Relaxed structures: Pnma TiSi(001) on P-3m1 CaMg2Bi2(0001)

6 cells of TiSi(001) on 7 of CaMg2Bi2(0001), with [130] along [5-4-10]; the film is strained by −0.3% and −3.6% in the plane and +0.9% along its normal. The learned potential PET-MAD placed the film on the substrate, for up to three pairs of terminations. DFT then relaxed up to 6 Å on each side of the interface, with the rest of the substrate held and the rest of the film rigid, and the same atoms of each slab alone.

The interface (42 Bi, 21 Ca, 42 Mg, 60 Si and 60 Ti atoms), relaxed in r2SCAN+rVV10:
225
Lattice="-2.367 12.2996 0 -9.4682 -8.1997 0 0 0 48" pbc="T T F"
Mg -9.469 -2.73 7.099
Mg -4.735 -2.73 7.099
Mg -7.102 1.37 7.099
Mg -2.368 1.37 7.099
Mg -9.469 5.47 7.099
Mg -4.735 5.47 7.099
Mg -2.368 9.57 7.099
Bi -9.467 -5.464 7.718
Bi -7.1 -1.364 7.718
Bi -2.366 -1.364 7.718
Bi -9.467 2.736 7.718
Bi -4.733 2.736 7.718
Bi -7.1 6.836 7.718
Bi -2.366 6.836 7.718
Ca -7.096 -4.098 9.687
Ca -9.463 0.002 9.687
Ca -4.729 0.002 9.687
Ca -11.83 4.101 9.687
Ca -7.096 4.101 9.687
Ca -2.362 4.101 9.687
Ca -4.729 8.201 9.687
Bi -9.468 -2.733 11.546
Bi -4.734 -2.733 11.546
Bi -7.101 1.367 11.546
Bi -2.367 1.367 11.546
Bi -9.468 5.467 11.546
Bi -4.734 5.466 11.546
Bi -2.367 9.566 11.546
Mg -9.468 -5.466 12.54
Mg -7.101 -1.367 12.54
Mg -2.367 -1.367 12.54
Mg -9.468 2.733 12.54
Mg -4.734 2.733 12.54
Mg -7.101 6.833 12.54
Mg -2.367 6.833 12.54
Mg -9.468 -2.733 14.509
Mg -4.734 -2.733 14.509
Mg -7.101 1.367 14.509
Mg -2.367 1.367 14.509
Mg -9.468 5.467 14.509
Mg -4.734 5.466 14.509
Mg -2.367 9.566 14.509
Bi -9.468 -5.466 15.502
Bi -7.101 -1.367 15.502
Bi -2.367 -1.367 15.502
Bi -9.468 2.733 15.502
Bi -4.734 2.733 15.502
Bi -7.101 6.833 15.502
Bi -2.367 6.833 15.502
Ca -7.101 -4.1 17.349
Ca -9.468 0 17.349
Ca -4.734 0 17.349
Ca 0 0 17.349
Ca -7.101 4.1 17.349
Ca -2.367 4.1 17.349
Ca -4.734 8.2 17.349
Bi -9.468 -2.733 19.197
Bi -4.734 -2.733 19.197
Bi -7.101 1.367 19.197
Bi -2.367 1.367 19.197
Bi -9.468 5.467 19.197
Bi -4.734 5.466 19.197
Bi -2.367 9.566 19.197
Mg -9.468 -5.466 20.19
Mg -7.101 -1.367 20.19
Mg -2.367 -1.367 20.19
Mg -9.468 2.733 20.19
Mg -4.734 2.733 20.19
Mg -7.101 6.833 20.19
Mg -2.367 6.833 20.19
Mg -9.468 -2.733 22.159
Mg -4.734 -2.733 22.159
Mg -7.101 1.367 22.159
Mg -2.367 1.367 22.159
Mg -9.468 5.467 22.159
Mg -4.734 5.466 22.159
Mg -2.367 9.566 22.159
Bi -2.395 -1.397 23.14
Bi -4.732 2.732 23.148
Bi -9.465 -5.464 23.176
Bi -7.117 -1.381 23.158
Bi -9.445 2.729 23.17
Bi -2.366 6.816 23.155
Bi -7.094 6.852 23.178
Ca -9.482 -0.036 24.948
Ca -4.826 -0.041 24.947
Ca -2.421 12.207 24.893
Ca -7.102 -4.053 24.991
Ca -2.408 4.098 25.036
Ca -4.689 8.147 25.045
Ca -6.953 4.159 25.054
Bi -2.546 1.211 26.603
Bi -9.324 5.588 26.71
Bi -6.99 1.37 26.867
Bi -2.416 9.373 26.933
Bi -9.719 -2.812 27.149
Bi -4.347 -2.531 27.148
Bi -4.552 5.533 27.089
Mg -9.445 2.851 27.242
Mg -9.582 -5.772 27.37
Mg -4.449 2.77 28.155
Mg -7.098 6.818 28.159
Mg -7.119 -2.549 28.284
Mg -1.277 -0.676 28.318
Mg -9.506 0.029 28.344
Ti -2.24 6.421 29.587
Ti -4.742 -0.549 29.695
Ti -7.192 2.198 29.73
Ti -9.448 5.035 29.695
Si -4.786 6.602 29.68
Ti -4.692 9.101 29.704
Si -9.525 -6.916 29.818
Si -4.901 -3.115 29.84
Si -9.662 2.518 29.844
Si -2.4 3.94 29.799
Ti -9.397 -4.414 29.875
Si -7.255 -0.3 29.869
Si -7.013 -4.894 30.631
Si -4.833 1.818 30.741
Si -7.121 4.587 30.653
Si -2.34 8.793 30.672
Si -9.426 -2.109 30.752
Si -2.448 -0.868 30.768
Ti -4.56 4.391 30.949
Ti -2.25 1.731 30.961
Ti -2.271 11.365 31.034
Ti -6.941 -2.408 31.119
Ti -9.315 0.373 31.12
Ti -6.856 7.08 31.06
Ti -4.147 -2.386 32.235
Si -6.398 2.88 32.241
Si -8.735 5.622 32.224
Si -1.642 7.011 32.229
Ti -4.155 7.181 32.219
Si -3.99 9.701 32.24
Ti -8.891 -6.451 32.271
Si -8.72 -3.928 32.295
Si -4.028 0.133 32.26
Ti -6.537 0.351 32.267
Ti -8.91 3.103 32.26
Ti -1.782 4.472 32.268
Ti -6.515 -4.44 33.436
Ti -1.813 -0.335 33.43
Si -1.647 2.201 33.403
Ti -4.179 2.398 33.416
Si -11.113 3.577 33.425
Si -4.013 4.929 33.391
Ti -6.542 5.127 33.437
Si -6.356 7.665 33.429
Ti -1.811 9.24 33.449
Si -6.366 -1.9 33.454
Ti -8.915 -1.686 33.472
Si -8.741 0.849 33.454
Ti -9.335 -4.459 34.744
Ti -4.596 -0.359 34.747
Ti -6.957 2.377 34.734
Ti -9.323 5.111 34.729
Ti -2.229 6.475 34.722
Ti -4.593 9.211 34.73
Si -9.49 -6.988 34.837
Si -4.756 -2.888 34.837
Si -7.123 -0.155 34.837
Si -9.49 2.578 34.837
Si -2.389 3.945 34.837
Si -4.756 6.678 34.837
Si -7.122 -4.938 35.916
Si -9.489 -2.205 35.916
Si -2.388 -0.838 35.916
Si -4.755 1.895 35.916
Si -7.122 4.628 35.916
Si -2.388 8.728 35.916
Ti -6.971 -2.41 35.991
Ti -9.338 0.323 35.991
Ti -2.236 1.69 35.991
Ti -4.603 4.423 35.991
Ti -6.97 7.156 35.991
Ti -2.236 11.256 35.991
Ti -8.884 -6.461 37.28
Si -8.735 -3.941 37.324
Ti -4.15 -2.361 37.28
Si -4 0.159 37.324
Ti -6.517 0.372 37.28
Si -6.367 2.893 37.324
Ti -8.884 3.105 37.28
Ti -1.783 4.472 37.28
Si -8.735 5.626 37.324
Si -1.633 6.992 37.324
Ti -4.15 7.205 37.28
Si -4 9.726 37.324
Si -6.357 -1.881 38.433
Si -8.724 0.853 38.433
Si -1.623 2.219 38.433
Si -11.091 3.586 38.433
Si -3.99 4.952 38.433
Si -6.357 7.686 38.433
Ti -6.514 -4.41 38.467
Ti -8.881 -1.676 38.467
Ti -1.78 -0.31 38.467
Ti -11.248 1.057 38.467
Ti -4.147 2.423 38.467
Ti -6.514 5.157 38.467
Ti -9.321 -4.448 39.743
Ti -4.587 -0.348 39.743
Ti -6.954 2.385 39.743
Ti -9.321 5.118 39.743
Ti -2.22 6.485 39.743
Ti -4.587 9.218 39.743
Si -9.468 -6.966 39.99
Si -4.734 -2.867 39.99
Si -7.101 -0.133 39.99
Si -9.468 2.6 39.99
Si -2.367 3.967 39.99
Si -4.734 6.7 39.99
Ti -7.102 -2.526 40.85
Ti -9.469 0.207 40.85
Ti -2.368 1.573 40.85
Ti -4.735 4.307 40.85
Ti -7.102 7.04 40.85
Ti -2.368 11.14 40.85
Si -7.182 -4.987 40.947
Si -9.549 -2.254 40.947
Si -2.448 -0.887 40.947
Si -4.815 1.846 40.947
Si -7.182 4.579 40.947
Si -2.448 8.679 40.947

The strained slab of Pnma TiSi(001) alone (60 Si and 60 Ti atoms), relaxed in r2SCAN+rVV10:
120
Lattice="-2.367 12.2996 0 -9.4682 -8.1997 0 0 0 25.6" pbc="T T F"
Si -9.568 -7.091 7.171
Si -4.834 -2.991 7.171
Si -7.201 -0.258 7.171
Si -9.568 2.475 7.171
Si -2.467 3.842 7.171
Si -4.835 6.575 7.171
Ti -9.491 -4.633 7.277
Ti -4.756 -0.533 7.277
Ti -7.123 2.201 7.277
Ti -9.49 4.934 7.277
Ti -2.39 6.3 7.278
Ti -4.756 9.033 7.278
Si -7.134 -4.982 8.148
Si -9.501 -2.249 8.149
Si -2.4 -0.883 8.149
Si -4.767 1.851 8.148
Si -7.134 4.584 8.148
Si -2.4 8.684 8.148
Ti -6.948 -2.43 8.429
Ti -9.315 0.303 8.429
Ti -2.214 1.67 8.429
Ti -4.581 4.403 8.429
Ti -6.948 7.136 8.429
Ti -2.214 11.236 8.429
Ti -8.901 -6.507 9.683
Si -8.739 -3.977 9.704
Ti -4.166 -2.407 9.683
Si -4.005 0.123 9.704
Ti -6.534 0.326 9.683
Si -6.372 2.856 9.704
Ti -8.9 3.059 9.683
Ti -1.799 4.426 9.683
Si -8.739 5.59 9.704
Si -1.638 6.956 9.704
Ti -4.167 7.159 9.682
Si -4.005 9.689 9.704
Si -6.379 -1.934 10.844
Si -8.746 0.8 10.844
Si -1.645 2.166 10.844
Si -11.113 3.533 10.844
Si -4.012 4.9 10.844
Si -6.379 7.633 10.844
Ti -6.537 -4.462 10.864
Ti -8.904 -1.729 10.864
Ti -1.803 -0.363 10.864
Ti -4.17 2.371 10.864
Ti -6.537 5.104 10.864
Ti -1.803 9.204 10.864
Ti -9.337 -4.497 12.169
Ti -4.603 -0.397 12.169
Ti -6.97 2.336 12.169
Ti -9.337 5.069 12.169
Ti -2.236 6.436 12.169
Ti -4.603 9.169 12.169
Si -9.497 -7.026 12.262
Si -4.763 -2.926 12.262
Si -7.13 -0.193 12.262
Si -9.497 2.54 12.262
Si -2.396 3.907 12.262
Si -4.763 6.64 12.262
Si -7.13 -4.976 13.34
Si -9.497 -2.243 13.34
Si -2.396 -0.876 13.34
Si -4.763 1.857 13.34
Si -7.13 4.59 13.34
Si -2.396 8.69 13.34
Ti -6.978 -2.448 13.415
Ti -9.345 0.285 13.415
Ti -2.244 1.652 13.415
Ti -4.611 4.385 13.415
Ti -6.978 7.118 13.415
Ti -2.244 11.218 13.415
Ti -8.892 -6.499 14.704
Si -8.742 -3.979 14.748
Ti -4.157 -2.399 14.704
Si -4.008 0.121 14.748
Ti -6.525 0.334 14.704
Si -6.375 2.855 14.748
Ti -8.892 3.067 14.704
Ti -1.79 4.434 14.704
Si -8.742 5.588 14.748
Si -1.641 6.954 14.748
Ti -4.157 7.167 14.704
Si -4.008 9.688 14.748
Ti -6.521 -4.448 15.892
Si -6.364 -1.919 15.858
Ti -8.888 -1.714 15.892
Ti -1.787 -0.348 15.892
Si -8.732 0.814 15.858
Si -1.63 2.181 15.858
Ti -4.154 2.385 15.892
Si -11.099 3.548 15.858
Si -3.998 4.914 15.858
Ti -6.521 5.119 15.892
Si -6.364 7.648 15.858
Ti -1.787 9.219 15.892
Ti -9.329 -4.486 17.167
Ti -4.595 -0.386 17.167
Ti -6.962 2.347 17.167
Ti -9.329 5.08 17.167
Ti -2.228 6.447 17.167
Ti -4.595 9.18 17.167
Si -9.475 -7.004 17.414
Si -4.741 -2.905 17.414
Si -7.108 -0.171 17.414
Si -9.475 2.562 17.414
Si -2.374 3.929 17.414
Si -4.741 6.662 17.414
Ti -7.109 -2.564 18.274
Ti -9.476 0.169 18.274
Ti -2.375 1.536 18.274
Ti -4.742 4.269 18.274
Ti -7.109 7.002 18.274
Ti -2.375 11.102 18.274
Si -7.189 -5.025 18.372
Si -9.556 -2.292 18.372
Si -2.455 -0.925 18.372
Si -4.822 1.808 18.372
Si -7.189 4.541 18.372
Si -2.455 8.641 18.372
